Relaxed structures from a DFT study of the gas-phase ligand exchange MoF6 + AlH3 → MoHF5 + AlH2F

They can include metastable forms and fragments. Learned potentials proposed many of the starting structures.

A free molecule (5 F, 1 H and 1 Mo atoms, singlet), relaxed in ωB97X-D3(BJ):
7
pbc="F F F"
Mo 0.057 0.023 0.059
F 0.09 1.569 1.037
F -1.344 -0.32 1.19
F 1.881 -0.052 -0.061
F 0.28 -1.792 0.185
F 0.123 1.097 -1.417
H -1.087 -0.525 -0.993

An intermediate (1 Al, 6 F, 3 H and 1 Mo atoms, singlet), relaxed in ωB97X-D3(BJ):
11
pbc="F F F"
Mo 0.857 0.649 -0.068
F -0.303 1.26 -1.327
F 0.612 1.664 1.456
F 1.38 -0.611 1.145
F -0.046 -1.18 -0.88
F 2.103 -0.127 -1.155
F 1.85 2.14 -0.423
Al -1.522 -1.219 0.057
H -2.769 -0.673 -0.725
H -0.705 0.308 0.648
H -1.457 -2.21 1.272

The reactants' complex (1 Al, 6 F, 3 H and 1 Mo atoms, singlet), relaxed in ωB97X-D3(BJ):
11
pbc="F F F"
Mo -0.929 -0.372 0.988
F -2.44 -1.003 0.215
F -0.332 -2.07 1.165
F -0.155 -0.335 -0.73
F -1.5 1.319 0.709
F -1.667 -0.402 2.629
F 0.639 0.247 1.63
Al 1.509 0.601 -1.619
H 1.126 0.348 -3.138
H 1.175 2.008 -0.948
H 2.573 -0.34 -0.901
